Relaxed structures: P-3m1 SrMg2Bi2(0001) on Fm-3m GeTe(111)

3 cells of SrMg2Bi2(0001) on 4 of GeTe(111), with [01-10] along [01-1]; the film is strained by +1.2% and +1.2% in the plane and −0.7% along its normal. The learned potential PET-MAD placed the film on the substrate, for up to three pairs of terminations. DFT then relaxed up to 6 Å on each side of the interface, with the rest of the substrate held and the rest of the film rigid, and the same atoms of each slab alone.

The interface (18 Bi, 28 Ge, 18 Mg, 9 Sr and 28 Te atoms), relaxed in r2SCAN+rVV10:
101
Lattice="4.2036 7.2808 0 -8.4071 0 0 0 0 60.48" pbc="T T F"
Ge -2.088 6.057 7.005
Ge 2.116 6.057 7.005
Te -6.301 1.146 8.395
Te -2.098 1.146 8.395
Te -4.189 4.823 8.376
Te 0.015 4.823 8.376
Ge -4.196 0.042 9.93
Ge 0.008 0.042 9.93
Ge -2.097 3.708 10.448
Ge 2.106 3.708 10.448
Te -4.2 2.41 11.912
Te 0.004 2.41 11.912
Te -2.101 6.015 11.998
Te 2.103 6.015 11.998
Ge -6.305 1.214 13.68
Ge -2.102 1.214 13.68
Ge -4.204 4.854 13.68
Ge 0 4.854 13.68
Te -4.204 0 15.396
Te 0 0 15.396
Te -2.102 3.64 15.396
Te 2.102 3.64 15.396
Ge -4.204 2.427 17.112
Ge 0 2.427 17.112
Ge -2.102 6.067 17.112
Ge 2.102 6.067 17.112
Te -6.305 1.214 18.828
Te -2.102 1.214 18.828
Te -4.204 4.854 18.828
Te 0 4.854 18.828
Ge -4.204 0 20.544
Ge 0 0 20.544
Ge -2.102 3.64 20.544
Ge 2.102 3.64 20.544
Te -4.204 2.427 22.26
Te 0 2.427 22.26
Te -2.102 6.067 22.26
Te 2.102 6.067 22.26
Ge -6.305 1.214 23.976
Ge -2.102 1.214 23.976
Ge -4.204 4.854 23.976
Ge 0 4.854 23.976
Te -2.117 3.675 25.6
Te -4.197 0.017 25.707
Te 2.068 3.65 25.707
Te 4.18 7.268 25.667
Ge 2.145 6.087 27.159
Ge -4.217 2.241 27.487
Ge 0.073 2.502 27.526
Ge -2.12 5.925 27.48
Te -6.333 1.181 28.968
Te -2.203 1.091 29.211
Te -0.004 4.807 29.218
Te -4.235 4.984 29.211
Ge -2.186 3.568 30.237
Ge -5.577 2.691 31.037
Mg -3.638 0.922 31.896
Mg 0.563 3.721 32.047
Mg -3.89 6.034 31.965
Bi -2.304 3.543 33.005
Bi -6.572 0.986 33.129
Bi 1.897 5.999 33.177
Sr -0.928 1.085 35.086
Sr -5.177 3.52 35.056
Sr -0.858 5.98 35.08
Bi -3.722 1.106 37.068
Bi 0.482 3.533 37.068
Bi -3.722 5.959 37.068
Mg -6.524 1.106 38.012
Mg -2.321 3.533 38.012
Mg 1.883 5.96 38.012
Mg -3.718 1.105 40.011
Mg 0.486 3.532 40.011
Mg -3.718 5.959 40.011
Bi -6.522 1.106 40.959
Bi -2.318 3.533 40.959
Bi 1.886 5.96 40.959
Sr -0.918 1.105 42.957
Sr -5.122 3.532 42.957
Sr -0.918 5.958 42.957
Bi -3.722 1.106 44.952
Bi 0.482 3.533 44.952
Bi -3.722 5.959 44.952
Mg -6.524 1.106 45.896
Mg -2.321 3.533 45.896
Mg 1.883 5.96 45.896
Mg -3.718 1.105 47.895
Mg 0.486 3.532 47.895
Mg -3.718 5.959 47.895
Bi -6.522 1.106 48.842
Bi -2.318 3.533 48.842
Bi 1.886 5.96 48.842
Sr -0.912 1.104 50.858
Sr -5.116 3.531 50.858
Sr -0.913 5.958 50.858
Bi -3.719 1.102 52.958
Bi 0.484 3.529 52.958
Bi -3.719 5.956 52.958
Mg -6.524 1.106 53.492
Mg -2.321 3.532 53.492
Mg 1.883 5.959 53.492

The strained slab of P-3m1 SrMg2Bi2(0001) alone (18 Bi, 18 Mg and 9 Sr atoms), relaxed in r2SCAN+rVV10:
45
Lattice="4.2036 7.2808 0 -8.4071 0 0 0 0 34.56" pbc="T T F"
Mg -3.751 1.122 6.707
Mg 0.452 3.549 6.707
Mg -3.752 5.976 6.708
Bi -6.556 1.126 7.27
Bi -2.352 3.553 7.27
Bi 1.851 5.98 7.271
Sr -0.949 1.124 9.402
Sr -5.153 3.551 9.403
Sr -0.949 5.978 9.402
Bi -3.752 1.125 11.393
Bi 0.452 3.552 11.393
Bi -3.752 5.979 11.393
Mg -6.555 1.125 12.338
Mg -2.351 3.552 12.338
Mg 1.853 5.979 12.338
Mg -3.748 1.124 14.337
Mg 0.456 3.551 14.337
Mg -3.748 5.978 14.337
Bi -6.552 1.125 15.284
Bi -2.348 3.552 15.284
Bi 1.856 5.979 15.284
Sr -0.948 1.124 17.283
Sr -5.152 3.551 17.283
Sr -0.948 5.978 17.283
Bi -3.752 1.125 19.277
Bi 0.452 3.552 19.277
Bi -3.752 5.979 19.277
Mg -6.555 1.125 20.221
Mg -2.351 3.552 20.221
Mg 1.853 5.979 20.221
Mg -3.748 1.124 22.22
Mg 0.456 3.551 22.22
Mg -3.748 5.978 22.22
Bi -6.552 1.125 23.168
Bi -2.348 3.552 23.168
Bi 1.856 5.979 23.168
Sr -0.943 1.123 25.183
Sr -5.146 3.55 25.183
Sr -0.943 5.977 25.183
Bi -3.749 1.121 27.283
Bi 0.454 3.548 27.283
Bi -3.749 5.975 27.283
Mg -6.554 1.125 27.818
Mg -2.351 3.551 27.818
Mg 1.853 5.979 27.818
